Relaxed structures from a DFT study of one triplet O2 molecule in amorphous silicon oxycarbide with 9% C and no H (modelled as Si42C10O64)

They can include metastable forms, forms that only their symmetry keeps from distorting, and reference structures, such as a clean host or a free molecule. Many lattices were held, and may come from another functional. Learned potentials proposed many of the starting structures, and made any amorphous part.

A cell of the film with one added O2 (10 C, 66 O and 42 Si atoms, net moment 2 μB), relaxed in r2SCAN+rVV10:
118
Lattice="11.7218 -0.2661 -0.0354 -0.2665 11.6506 -0.3247 -0.0356 -0.3248 11.7668" pbc="T T T"
Si 9.352 10.251 -0.118
O 4.366 10.482 0.036
O 9.82 6.559 0.353
O 7.286 6.335 0.936
Si 1.511 8.663 0.96
Si 8.949 3.248 1.122
O 10.134 2.137 1.196
O 1.438 10.212 1.394
Si 1.709 0.152 1.549
Si 6.434 1.594 1.5
O 2.939 8.049 1.509
O 9.264 10.098 1.499
Si 8.808 6.286 1.622
O 7.575 2.682 1.741
O 0.254 7.955 1.694
O 6.962 0.183 2.074
O 0.367 0.859 2.1
O 2.906 0.837 2.329
Si 11.145 1.817 2.395
O 5.149 2.037 2.365
C 9.214 4.608 2.423
O 0.101 3.542 2.8
C 9.251 7.556 2.895
Si 8.688 9.427 2.872
Si 11.128 7.442 3.023
O 7.054 9.684 2.992
Si 3.322 8.033 3.089
Si 6.265 11.109 3.139
O 4.641 11.344 3.248
Si 4.156 1.127 3.273
Si 10.881 4.463 3.409
O 11.547 5.933 3.525
O 10.147 1.367 3.583
O 4.8 8.452 3.61
O 2.959 6.6 3.747
O 2.43 9.165 3.75
O 6.852 7.053 3.9
O 9.242 10.296 4.138
Si 8.487 4.008 4.173
O -0.128 8.8 4.155
O 7.629 2.635 4.348
O 1.122 11.228 4.277
Si 8.381 6.861 4.439
O 3.726 1.993 4.585
Si 1.18 9.633 4.585
O 7.019 0.163 4.848
Si 5.72 7.807 4.781
C 10.176 3.772 4.989
Si 10.452 1.987 5.059
O 0.3 1.883 5.338
O 5.34 3.94 5.344
O 2.831 4.537 5.256
Si 3.125 6.135 5.304
Si 7.591 1.504 5.532
C 8.018 5.297 5.483
O 8.994 7.943 5.467
Si 3.85 3.295 5.552
Si 9.397 10.922 5.632
Si 0.76 0.417 5.819
C 4.857 6.634 5.89
O 6.543 8.746 5.873
O 10.977 10.881 5.987
Si 6.098 5.199 6.084
C 9.276 1.073 6.159
O 1.45 9.468 6.159
O 2.058 6.935 6.276
Si 9.566 4.552 6.565
Si 8.028 8.595 6.581
O 6.674 2.102 6.741
O 8.599 10.083 6.796
O 1.728 0.611 7.078
O 3.537 2.889 7.091
Si 2.029 8.347 7.141
O 10.861 5.265 7.357
O 3.599 8.661 7.507
Si 4.594 7.382 7.587
O 8.226 7.488 7.766
Si 9.685 1.661 7.864
Si 7.037 3.16 7.945
C 6.257 4.882 7.925
C 8.894 3.386 7.956
O 1.345 4.095 8.028
O 11.322 1.585 8.059
Si 2.685 3.25 8.434
O 3.777 6.235 8.426
Si 0.978 1.026 8.453
Si 7.206 6.454 8.545
O 5.947 7.57 8.483
O 1.121 8.428 8.472
Si 0.147 5.022 8.609
O 0.433 11.335 8.995
O 9.081 0.77 9.09
Si 4.759 5.159 9.14
O 2.069 1.962 9.2
O 6.465 2.404 9.275
O 1.005 6.107 9.437
O 3.769 3.917 9.454
Si 9.205 4.06 9.701
O 10.841 4.191 9.729
Si 0.621 7.624 9.783
O 10.726 7.372 9.899
C 8.185 5.782 10.007
O 5.392 5.886 10.491
Si 9.463 1.008 10.673
Si 9.385 7.036 10.741
O 4.552 9.808 10.65
O 11.088 0.951 10.808
Si 6.863 2.502 10.832
Si 0.295 -0.112 10.87
C 8.709 2.728 11.004
O 8.724 8.518 11.048
O 1.364 8.138 11.127
Si 6.774 5.423 11.25
O 10.879 10.053 11.155
O 8.88 -0.338 11.451
O 6.339 3.879 11.5
O 1.654 0.109 11.718
O 6.185 1.266 11.65

A cell of the film with one added O2 (10 C, 66 O and 42 Si atoms, net moment 2 μB), relaxed in r2SCAN+rVV10:
118
Lattice="11.7218 -0.2661 -0.0354 -0.2665 11.6506 -0.3247 -0.0356 -0.3248 11.7668" pbc="T T T"
Si 9.367 10.25 -0.099
O 2.14 3.854 0.434
O 9.839 6.558 0.373
O 1.872 5.046 0.523
O 7.305 6.343 0.956
Si 1.534 8.665 0.978
Si 8.982 3.24 1.138
O 10.196 2.161 1.2
O 1.474 10.219 1.404
Si 6.46 1.578 1.52
O 2.963 8.054 1.525
O 9.273 10.098 1.517
Si 1.735 0.159 1.563
Si 8.826 6.287 1.641
O 0.275 7.965 1.719
O 7.633 2.628 1.766
O 6.947 0.145 2.073
O 0.403 0.866 2.136
O 2.946 0.844 2.322
Si 11.182 1.829 2.416
O 5.192 2.038 2.402
C 9.23 4.606 2.441
O 0.133 3.55 2.838
C 9.268 7.556 2.915
Si 8.702 9.425 2.892
Si 11.145 7.448 3.044
O 7.068 9.677 3.021
Si 3.34 8.03 3.106
Si 6.271 11.098 3.158
Si 4.178 1.13 3.292
O 4.648 11.339 3.275
Si 10.9 4.468 3.433
O 11.563 5.938 3.547
O 10.162 1.38 3.588
O 4.814 8.454 3.635
O 2.982 6.593 3.759
O 2.439 9.153 3.771
O 6.867 7.053 3.921
Si 8.504 4.01 4.192
O -0.118 8.805 4.179
O 9.258 10.298 4.154
O 1.146 11.227 4.296
O 7.643 2.642 4.371
Si 8.397 6.862 4.458
O 3.737 1.996 4.6
Si 1.195 9.632 4.607
Si 5.736 7.807 4.802
O 7.035 0.169 4.854
C 10.192 3.774 5.01
Si 10.466 1.987 5.071
O 0.314 1.88 5.348
O 2.845 4.536 5.274
Si 3.142 6.133 5.319
O 5.354 3.937 5.364
Si 7.605 1.505 5.549
C 8.033 5.298 5.502
O 9.009 7.944 5.488
Si 3.864 3.295 5.57
Si 9.414 10.921 5.648
Si 0.778 0.417 5.834
C 4.874 6.632 5.909
O 6.559 8.745 5.896
O 10.994 10.88 6.001
Si 6.114 5.197 6.101
C 9.292 1.072 6.171
O 1.466 9.469 6.181
O 2.074 6.935 6.288
Si 9.581 4.552 6.586
Si 8.045 8.595 6.602
O 6.691 2.096 6.764
O 8.616 10.083 6.814
O 1.743 0.614 7.094
O 3.551 2.887 7.109
Si 2.045 8.345 7.16
O 10.875 5.263 7.378
O 3.615 8.656 7.526
Si 4.61 7.378 7.606
O 8.242 7.488 7.788
Si 9.699 1.66 7.878
C 6.274 4.88 7.941
Si 7.053 3.159 7.965
C 8.909 3.384 7.975
O 1.36 4.091 8.046
O 11.335 1.581 8.074
O 3.793 6.23 8.444
Si 0.992 1.022 8.47
Si 2.699 3.246 8.452
O 5.961 7.563 8.505
O 1.137 8.422 8.491
Si 0.163 5.019 8.629
Si 7.223 6.452 8.564
O 0.45 11.33 9.01
O 9.088 0.768 9.101
O 2.082 1.959 9.219
Si 4.776 5.153 9.155
O 6.477 2.416 9.301
O 3.784 3.913 9.471
O 1.023 6.102 9.455
Si 9.222 4.056 9.72
O 10.858 4.186 9.749
Si 0.638 7.619 9.802
O 10.743 7.367 9.916
C 8.202 5.778 10.027
O 5.409 5.871 10.51
Si 9.475 1.004 10.684
O 11.099 0.947 10.812
Si 9.402 7.033 10.76
Si 0.309 -0.113 10.885
Si 6.878 2.504 10.858
C 8.726 2.724 11.023
O 1.379 8.133 11.146
O 8.743 8.516 11.065
O 10.895 10.054 11.177
Si 6.792 5.421 11.274
O 8.895 -0.338 11.471
O 6.365 3.877 11.545
O 1.665 0.117 11.733
O 6.195 1.27 11.673

A cell of the film with one added O2 (10 C, 66 O and 42 Si atoms, net moment 2 μB), relaxed in r2SCAN+rVV10:
118
Lattice="11.7218 -0.2661 -0.0354 -0.2665 11.6506 -0.3247 -0.0356 -0.3248 11.7668" pbc="T T T"
Si 9.347 10.251 -0.116
O 9.825 6.561 0.356
O 7.29 6.347 0.939
Si 1.519 8.671 0.961
Si 8.972 3.238 1.119
O 10.196 2.17 1.178
O 1.46 10.224 1.384
Si 1.721 0.164 1.548
Si 6.449 1.571 1.503
O 2.947 8.056 1.508
O 9.253 10.098 1.5
Si 8.811 6.288 1.624
O 7.632 2.61 1.75
O 0.261 7.971 1.705
O 6.925 0.133 2.051
O 0.393 0.87 2.133
O 2.938 0.848 2.298
Si 11.171 1.835 2.401
O 5.185 2.038 2.39
C 9.213 4.607 2.423
O 0.122 3.557 2.822
C 9.252 7.557 2.898
Si 8.685 9.425 2.876
Si 11.129 7.452 3.029
O 7.052 9.674 3.009
Si 3.323 8.033 3.09
Si 6.253 11.094 3.141
Si 4.166 1.131 3.275
O 4.63 11.338 3.261
Si 10.884 4.471 3.417
O 11.546 5.942 3.531
O 10.144 1.389 3.567
O 4.797 8.457 3.619
O 2.964 6.598 3.744
O 2.422 9.158 3.751
O 6.85 7.055 3.904
O 9.244 10.3 4.135
Si 8.488 4.011 4.175
O -0.134 8.808 4.164
O 1.13 11.229 4.28
O 7.625 2.645 4.356
Si 8.38 6.864 4.441
O 3.72 1.997 4.581
Si 1.179 9.635 4.591
O 7.019 0.17 4.834
Si 5.719 7.809 4.786
C 10.175 3.776 4.993
Si 10.448 1.99 5.053
O 0.295 1.881 5.331
O 5.338 3.938 5.348
O 2.83 4.538 5.258
Si 3.126 6.135 5.304
Si 7.588 1.506 5.531
C 8.017 5.3 5.485
O 8.992 7.947 5.47
Si 3.847 3.296 5.553
Si 9.398 10.922 5.63
Si 0.76 0.419 5.817
C 4.857 6.632 5.893
O 6.541 8.747 5.881
O 10.977 10.881 5.985
Si 6.097 5.198 6.085
C 9.275 1.073 6.152
O 1.453 9.47 6.165
O 2.058 6.936 6.274
Si 9.564 4.554 6.569
Si 8.028 8.597 6.585
O 6.674 2.095 6.748
O 8.599 10.085 6.796
O 1.727 0.614 7.077
O 3.533 2.886 7.09
Si 2.03 8.346 7.144
O 10.859 5.266 7.362
O 3.601 8.656 7.51
Si 4.595 7.378 7.591
O 8.225 7.489 7.771
Si 9.682 1.659 7.859
Si 7.036 3.159 7.948
C 6.258 4.881 7.924
C 8.893 3.384 7.957
O 1.343 4.093 8.029
O 11.317 1.577 8.057
Si 2.682 3.246 8.434
O 3.777 6.23 8.429
Si 0.976 1.021 8.454
Si 7.206 6.453 8.548
O 5.945 7.565 8.49
O 1.124 8.426 8.476
Si 0.147 5.021 8.612
O 0.439 11.328 8.996
O 9.065 0.767 9.079
Si 4.76 5.152 9.139
O 2.064 1.96 9.201
O 6.459 2.418 9.285
O 1.005 6.104 9.44
O 3.769 3.911 9.453
O 3.846 11.068 9.584
Si 9.205 4.055 9.702
O 10.841 4.187 9.731
Si 0.621 7.622 9.786
O 10.726 7.371 9.898
C 8.187 5.779 10.01
O 5.395 5.869 10.493
O 3.973 10.234 10.471
Si 9.453 1.003 10.661
Si 9.386 7.035 10.742
O 11.077 0.945 10.787
Si 6.862 2.505 10.842
Si 0.288 -0.112 10.868
C 8.709 2.722 11.004
O 8.725 8.517 11.047
O 1.36 8.136 11.13
O 10.876 10.055 11.162
Si 6.777 5.422 11.258
O 8.875 -0.338 11.452
O 6.355 3.878 11.534
O 1.639 0.131 11.721
O 6.18 1.27 11.656

A cell of the film with one added O2 (10 C, 66 O and 42 Si atoms, net moment 2 μB), relaxed in r2SCAN+rVV10:
118
Lattice="11.7218 -0.2661 -0.0354 -0.2665 11.6506 -0.3247 -0.0356 -0.3248 11.7668" pbc="T T T"
Si 9.379 10.291 -0.113
O 9.85 6.6 0.359
O 7.316 6.385 0.942
Si 1.543 8.709 0.963
Si 8.999 3.281 1.124
O 3.658 4.936 1.101
O 10.216 2.206 1.185
O 1.476 10.261 1.392
Si 6.478 1.616 1.507
O 2.9 4.084 1.546
O 2.973 8.1 1.51
O 9.288 10.138 1.504
Si 1.748 0.201 1.551
Si 8.837 6.328 1.628
O 0.288 8 1.704
O 7.653 2.664 1.753
O 6.962 0.182 2.059
O 0.423 0.914 2.128
O 2.968 0.877 2.304
Si 11.197 1.875 2.405
O 5.211 2.078 2.392
C 9.242 4.648 2.428
O 0.146 3.596 2.826
C 9.281 7.597 2.901
Si 8.717 9.466 2.879
Si 11.158 7.489 3.03
O 7.083 9.716 3.009
Si 3.353 8.075 3.091
Si 6.287 11.137 3.146
Si 4.195 1.17 3.278
O 4.664 11.38 3.265
Si 10.912 4.511 3.422
O 10.176 1.424 3.574
O -0.146 6.247 3.572
O 4.829 8.493 3.616
O 2.988 6.64 3.745
O 2.458 9.202 3.756
O 6.88 7.092 3.906
O 9.274 10.339 4.14
Si 8.516 4.051 4.179
O -0.101 8.849 4.16
O 1.158 11.271 4.283
O 7.655 2.683 4.358
Si 8.41 6.903 4.445
O 3.747 2.036 4.584
Si 1.21 9.676 4.591
O 7.051 0.208 4.841
Si 5.748 7.846 4.787
C 10.204 3.816 4.998
Si 10.478 2.03 5.058
O 0.326 1.923 5.337
O 5.365 3.978 5.348
O 2.857 4.578 5.253
Si 3.152 6.175 5.304
Si 7.619 1.546 5.536
C 8.045 5.339 5.49
O 9.022 7.985 5.474
Si 3.874 3.336 5.553
Si 9.427 10.963 5.635
Si 0.79 0.459 5.821
C 4.884 6.672 5.893
O 6.571 8.785 5.881
O 11.007 10.922 5.989
Si 6.125 5.237 6.087
C 9.305 1.113 6.158
O 1.479 9.509 6.166
O 2.084 6.974 6.275
Si 9.593 4.594 6.573
Si 8.056 8.636 6.588
O 6.703 2.136 6.75
O 8.627 10.124 6.799
O 1.756 0.655 7.081
O 3.56 2.931 7.092
Si 2.055 8.384 7.145
O 10.887 5.306 7.367
O 3.625 8.695 7.513
Si 4.62 7.417 7.592
O 8.253 7.529 7.774
Si 9.712 1.7 7.864
C 6.285 4.92 7.927
Si 7.065 3.199 7.951
C 8.922 3.425 7.962
O 1.372 4.135 8.033
O 11.347 1.621 8.061
Si 2.71 3.288 8.438
O 3.804 6.268 8.431
Si 1.005 1.063 8.457
O 5.972 7.603 8.49
O 1.146 8.461 8.475
Si 0.175 5.062 8.617
Si 7.234 6.492 8.55
O 0.466 11.369 8.997
O 9.101 0.808 9.087
Si 4.788 5.192 9.143
O 2.093 2.001 9.204
O 6.491 2.455 9.287
O 1.033 6.143 9.449
O 3.796 3.951 9.459
Si 9.233 4.096 9.707
O 10.869 4.227 9.736
Si 0.648 7.662 9.789
O 10.753 7.41 9.903
C 8.214 5.819 10.013
O 5.422 5.911 10.496
Si 9.488 1.045 10.669
Si 9.413 7.075 10.746
O 11.112 0.986 10.796
Si 6.894 2.543 10.844
Si 0.322 -0.074 10.871
C 8.74 2.763 11.009
O 1.389 8.179 11.132
O 8.753 8.558 11.052
O 10.907 10.094 11.163
Si 6.805 5.462 11.261
O 8.908 -0.296 11.458
O 6.384 3.918 11.53
O 1.676 0.16 11.721
O 6.21 1.311 11.661

A cell of the film with one added O2 (10 C, 66 O and 42 Si atoms, net moment 2 μB), relaxed in r2SCAN+rVV10:
118
Lattice="11.7218 -0.2661 -0.0354 -0.2665 11.6506 -0.3247 -0.0356 -0.3248 11.7668" pbc="T T T"
Si 9.347 10.206 -0.087
O 1.682 0.397 -0.017
O 5.639 9.122 0.11
O 9.818 6.514 0.386
O 7.283 6.295 0.969
Si 1.513 8.621 0.99
O 10.14 2.095 1.224
Si 8.949 3.2 1.153
O 1.452 10.172 1.419
Si 6.432 1.544 1.529
O 2.94 8.006 1.541
O 9.256 10.054 1.53
Si 1.707 0.111 1.579
Si 8.805 6.242 1.654
O 0.254 7.918 1.728
O 7.583 2.619 1.774
O 6.939 0.121 2.092
O 0.367 0.813 2.139
O 2.909 0.798 2.352
Si 11.146 1.774 2.427
O 5.153 1.993 2.401
C 9.21 4.563 2.454
O 0.101 3.498 2.833
C 9.249 7.512 2.927
Si 8.684 9.383 2.905
O 7.051 9.639 3.031
Si 11.126 7.4 3.055
Si 3.322 7.988 3.121
Si 6.256 11.06 3.168
Si 4.153 1.084 3.305
O 4.631 11.296 3.278
Si 10.88 4.42 3.44
O 10.142 1.327 3.611
O 11.545 5.89 3.553
O 4.797 8.412 3.644
O 2.963 6.553 3.776
O 2.424 9.114 3.785
O 6.849 7.011 3.933
Si 8.486 3.966 4.205
O -0.134 8.756 4.189
O 9.24 10.254 4.168
O 1.121 11.182 4.309
O 7.626 2.596 4.381
Si 8.379 6.819 4.471
O 3.723 1.95 4.616
Si 1.176 9.587 4.619
Si 5.718 7.766 4.814
O 7.013 0.126 4.87
C 10.175 3.729 5.021
Si 10.448 1.943 5.089
O 2.83 4.493 5.287
Si 3.125 6.091 5.335
O 0.296 1.837 5.366
O 5.338 3.897 5.376
C 8.016 5.255 5.515
O 8.991 7.901 5.5
Si 7.587 1.462 5.562
Si 3.848 3.252 5.584
Si 9.395 10.878 5.663
Si 0.758 0.372 5.849
C 4.856 6.591 5.923
O 6.541 8.705 5.907
O 10.974 10.836 6.018
Si 6.096 5.156 6.115
C 9.272 1.029 6.188
O 1.445 9.424 6.194
O 2.056 6.891 6.304
Si 9.565 4.509 6.597
Si 8.026 8.553 6.614
O 6.672 2.057 6.773
O 8.597 10.041 6.829
O 1.725 0.567 7.108
O 3.534 2.845 7.122
Si 2.026 8.301 7.173
O 10.859 5.221 7.391
O 3.596 8.616 7.539
Si 4.592 7.338 7.62
O 8.222 7.446 7.8
Si 9.681 1.617 7.894
Si 7.035 3.117 7.976
C 8.891 3.342 7.988
C 6.255 4.839 7.956
O 11.317 1.539 8.089
O 1.342 4.05 8.059
Si 0.974 0.98 8.484
Si 2.681 3.204 8.464
O 3.774 6.19 8.457
O 5.942 7.526 8.52
O 1.118 8.378 8.504
Si 0.145 4.977 8.643
Si 7.203 6.411 8.578
O 0.431 11.289 9.026
O 9.073 0.726 9.118
O 2.064 1.917 9.23
Si 4.756 5.113 9.169
O 6.461 2.366 9.308
O 3.766 3.872 9.484
O 1.004 6.058 9.473
Si 9.201 4.014 9.733
O 10.837 4.145 9.761
Si 0.619 7.576 9.816
O 10.725 7.324 9.93
C 8.182 5.737 10.04
O 5.388 5.838 10.522
Si 9.456 0.962 10.702
O 11.08 0.906 10.835
Si 9.383 6.99 10.773
Si 0.289 -0.156 10.901
Si 6.858 2.46 10.865
C 8.705 2.682 11.036
O 8.725 8.473 11.077
O 1.362 8.091 11.159
O 4.708 9.332 11.235
O 10.875 10.01 11.189
Si 6.77 5.381 11.284
O 8.873 -0.384 11.481
O 6.338 3.837 11.54
O 6.178 1.224 11.68
